Relaxed structures: Ge0.875Sn0.125/Si0.875Sn0.125 on Ge(110)

Each layer is strained to the substrate's lattice, and an alloy is one quasirandom cell.

A superlattice of the two layers (Ge56Si56Sn16), relaxed in r2SCAN:
128
Lattice="7.9903 0 0 0 11.3 0 0 0 32.1257" pbc="T T T"
Ge 0.008 0.032 1.011
Ge 4.006 0.063 1.033
Ge 2.018 4.143 1.041
Ge 5.971 4.167 1.017
Ge 4 5.614 1.016
Ge 2.031 9.882 1.027
Ge 7.985 5.513 1.135
Ge 5.985 9.989 1.144
Ge 2.015 2.75 3.011
Ge 4.023 7.043 3.048
Ge 7.961 7.04 3.047
Ge 1.999 8.413 2.998
Ge 4.004 1.415 3.061
Ge 7.982 1.422 3.052
Ge 5.971 2.832 3.068
Ge 5.99 8.514 3.068
Ge 7.909 5.644 5.04
Ge 5.98 9.983 5.04
Ge 4.054 0.127 5.125
Ge 7.93 0.109 5.132
Sn 2.008 4.177 5.136
Ge 5.969 4.209 5.13
Ge 4.06 5.721 5.14
Sn 2.011 9.87 5.148
Ge 4.024 1.4 7.25
Ge 7.958 1.397 7.248
Ge 5.991 2.859 7.232
Sn 0.048 6.956 7.248
Sn 5.925 8.612 7.223
Ge 1.994 2.762 7.314
Ge 3.968 6.979 7.254
Ge 2.089 8.472 7.323
Ge 0 0.013 9.306
Ge 4.002 0.032 9.319
Ge 2.014 4.177 9.317
Ge 5.974 4.187 9.304
Ge 4.004 5.614 9.302
Ge 2.017 9.889 9.305
Ge 7.981 5.532 9.387
Ge 5.984 9.968 9.389
Ge 4.005 1.416 11.325
Ge 7.975 1.425 11.325
Ge 2.012 2.746 11.259
Ge 5.97 2.835 11.34
Ge 4.023 7.047 11.323
Ge 7.956 7.046 11.304
Ge 1.997 8.407 11.259
Ge 5.987 8.514 11.327
Ge 7.908 5.644 13.292
Ge 5.977 9.986 13.295
Ge 4.052 0.136 13.394
Ge 7.928 0.116 13.406
Sn 2.007 4.17 13.388
Ge 5.966 4.205 13.405
Ge 4.056 5.722 13.412
Sn 2.009 9.872 13.404
Ge 4.019 1.388 15.536
Ge 7.958 1.386 15.536
Ge 5.989 2.87 15.52
Sn 0.05 6.95 15.506
Ge 3.962 6.966 15.537
Sn 5.921 8.616 15.483
Ge 1.992 2.782 15.586
Ge 2.089 8.492 15.59
Si 2.008 4.214 17.528
Si 5.977 4.238 17.516
Si 4.002 5.584 17.523
Si 2.013 9.91 17.52
Si 4 11.287 17.536
Si 7.986 11.274 17.524
Si 7.981 5.504 17.591
Si 5.983 10.008 17.586
Si 2.009 2.693 19.298
Si 1.994 8.359 19.315
Si 4.01 1.453 19.38
Si 7.969 1.452 19.389
Si 5.968 2.822 19.401
Si 4.028 7.08 19.394
Si 7.947 7.07 19.367
Si 5.987 8.506 19.387
Si 7.874 5.616 21.22
Si 5.979 10.043 21.222
Si 4.09 0.152 21.334
Sn 2.008 4.199 21.333
Si 7.899 0.125 21.355
Si 5.963 4.226 21.352
Si 4.085 5.715 21.358
Sn 2.018 9.924 21.353
Si 5.991 2.848 23.349
Sn 5.889 8.606 23.325
Si 4.03 1.426 23.364
Si 7.953 1.423 23.365
Si 1.995 2.724 23.437
Sn 0.072 6.978 23.351
Si 3.939 6.973 23.368
Si 2.128 8.458 23.443
Si 4.006 0.017 25.317
Si 2.011 4.18 25.317
Si 5.975 4.217 25.297
Si 4 5.586 25.303
Si 2.026 9.901 25.307
Si 0.002 11.294 25.297
Si 7.984 5.488 25.403
Si 5.985 10.025 25.404
Si 2.012 2.696 27.119
Si 1.996 8.363 27.124
Si 7.975 1.448 27.187
Si 4.009 1.452 27.187
Si 5.969 2.821 27.201
Si 4.029 7.075 27.19
Si 7.951 7.062 27.178
Si 5.991 8.509 27.198
Si 7.875 5.615 29.037
Si 5.981 10.042 29.036
Si 4.092 0.143 29.134
Sn 2.009 4.207 29.148
Si 5.965 4.23 29.149
Si 7.901 0.118 29.152
Si 4.088 5.714 29.156
Sn 2.019 9.923 29.167
Si 4.034 1.441 31.142
Si 7.953 1.437 31.142
Si 5.993 2.835 31.127
Sn 5.891 8.599 31.131
Si 1.997 2.704 31.227
Sn 0.071 6.987 31.158
Si 3.945 6.986 31.152
Si 2.13 8.439 31.241
